Relaxed crystal structures

Sr3AlHfTaO9 (P3c1), relaxed in r2SCAN:
{"group": "P3c1", "cell": {"a": 5.608, "c": 13.735}, "sites": [["Sr", "2a", 0, 0, 0.25], ["Sr", "2c", "2/3", "1/3", 0.0864], ["Sr", "2b", "1/3", "2/3", 0.4211], ["Hf", "2a", 0, 0, 0.0099], ["Al", "2b", "1/3", "2/3", 0.1674], ["Ta", "2c", "2/3", "1/3", 0.3284], ["O", "6d", 0.1399, 0.3463, 0.0904], ["O", "6d", 0.5274, -0.0052, 0.2509], ["O", "6d", 0.7936, 0.6597, 0.4161]]}

Sr3AlHfTaO9 (P3m1), relaxed in r2SCAN:
{"group": "P3m1", "cell": {"a": 5.607, "c": 6.889}, "sites": [["Sr", "1a", 0, 0, 0.5], ["Sr", "1c", "2/3", "1/3", 0.1734], ["Sr", "1b", "1/3", "2/3", 0.8432], ["Hf", "1a", 0, 0, 0.0205], ["Al", "1b", "1/3", "2/3", 0.3357], ["Ta", "1c", "2/3", "1/3", 0.6569], ["O", "3d", 0.1732, 0.8268, 0.1815], ["O", "3d", 0.4971, 0.5029, 0.5019], ["O", "3d", 0.83, 0.17, 0.8325]]}

Sr2HfGeO6 (Fm-3m), relaxed in r2SCAN:
{"group": "Fm-3m", "cell": {"a": 7.898}, "sites": [["Sr", "8c", 0.25, 0.25, 0.25], ["Hf", "4a", 0, 0, 0], ["Ge", "4b", 0.5, 0.5, 0.5], ["O", "24e", 0.2603, 0, 0]]}

Sr3HfGe2O9 (P-3m1), relaxed in r2SCAN:
{"group": "P-3m1", "cell": {"a": 5.513, "c": 6.781}, "sites": [["Sr", "1b", 0, 0, 0.5], ["Sr", "2d", "1/3", "2/3", 0.82], ["Hf", "1a", 0, 0, 0], ["Ge", "2d", "1/3", "2/3", 0.3369], ["O", "3f", 0.5, 0, 0.5], ["O", "6i", 0.1733, 0.8267, 0.1775]]}

Sr3HfTiGeO9 (P3m1), relaxed in r2SCAN:
{"group": "P3m1", "cell": {"a": 5.564, "c": 6.833}, "sites": [["Sr", "1a", 0, 0, 0.494], ["Sr", "1c", "2/3", "1/3", 0.167], ["Sr", "1b", "1/3", "2/3", 0.8151], ["Hf", "1a", 0, 0, -0.0026], ["Ge", "1b", "1/3", "2/3", 0.3288], ["Ti", "1c", "2/3", "1/3", 0.6516], ["O", "3d", 0.1739, 0.8261, 0.1694], ["O", "3d", 0.4967, 0.5033, 0.4885], ["O", "3d", 0.8291, 0.1709, 0.8181]]}

Sr8Hf3Ge5O24 (Pm-3m), relaxed in r2SCAN:
{"group": "Pm-3m", "cell": {"a": 7.835}, "sites": [["Sr", "8g", 0.2447, 0.2447, 0.2447], ["Hf", "3c", 0, 0.5, 0.5], ["Ge", "1a", 0, 0, 0], ["Ge", "3d", 0.5, 0, 0], ["Ge", "1b", 0.5, 0.5, 0.5], ["O", "6e", 0.2463, 0, 0], ["O", "12h", 0.2376, 0.5, 0], ["O", "6f", 0.2593, 0.5, 0.5]]}

Sr8Hf3Ge5O24 (P4/m), relaxed in r2SCAN:
{"group": "P4/m", "cell": {"a": 7.821, "c": 7.852}, "sites": [["Sr", "8l", 0.245, 0.2445, 0.244], ["Hf", "1c", 0.5, 0.5, 0], ["Hf", "2f", 0, 0.5, 0.5], ["Ge", "1a", 0, 0, 0], ["Ge", "1b", 0, 0, 0.5], ["Ge", "2e", 0, 0.5, 0], ["Ge", "1d", 0.5, 0.5, 0.5], ["O", "4j", 0.2464, 0.0108, 0], ["O", "4j", 0.2375, 0.4904, 0], ["O", "4k", 0.2375, 0.9765, 0.5], ["O", "4k", 0.2594, 0.5255, 0.5], ["O", "2g", 0, 0, 0.2463], ["O", "4i", 0, 0.5, 0.2378], ["O", "2h", 0.5, 0.5, 0.2593]]}

Sr8Hf3Ge5O24 (I41/a), relaxed in r2SCAN:
{"group": "I4_1/a", "origin": 2, "cell": {"a": 13.214, "c": 13.161}, "sites": [["Sr", "16f", 0.1259, 0.0013, 0.7449], ["Sr", "8e", 0, 0.25, 0.3825], ["Sr", "8d", 0, 0, 0.5], ["Hf", "8c", 0, 0, 0], ["Hf", "4a", 0, 0.25, 0.125], ["Ge", "4b", 0, 0.25, 0.625], ["Ge", "16f", 0.125, 0.012, 0.2459], ["O", "16f", 0.0368, 0.0663, 0.3282], ["O", "16f", 0.044, 0.9623, 0.1475], ["O", "16f", 0.2108, 0.1059, 0.1946], ["O", "16f", 0.2079, 0.9247, 0.2996], ["O", "16f", 0.9336, 0.1702, 0.5399], ["O", "16f", 0.8971, 0.2026, 0.2216]]}

Sr8Hf3Ge5O24 (I4/mmm), relaxed in r2SCAN:
{"group": "I4/mmm", "cell": {"a": 7.832, "c": 15.692}, "sites": [["Sr", "16m", 0.2424, 0.2424, 0.1219], ["Hf", "2b", 0, 0, 0.5], ["Hf", "4d", 0, 0.5, 0.25], ["Ge", "2a", 0, 0, 0], ["Ge", "4c", 0, 0.5, 0], ["Ge", "4e", 0, 0, 0.2506], ["O", "4e", 0, 0, 0.1207], ["O", "4e", 0, 0, 0.3697], ["O", "8i", 0.2477, 0, 0], ["O", "8j", 0.2379, 0.5, 0], ["O", "8g", 0, 0.5, 0.119], ["O", "16n", 0, 0.2388, 0.2466]]}
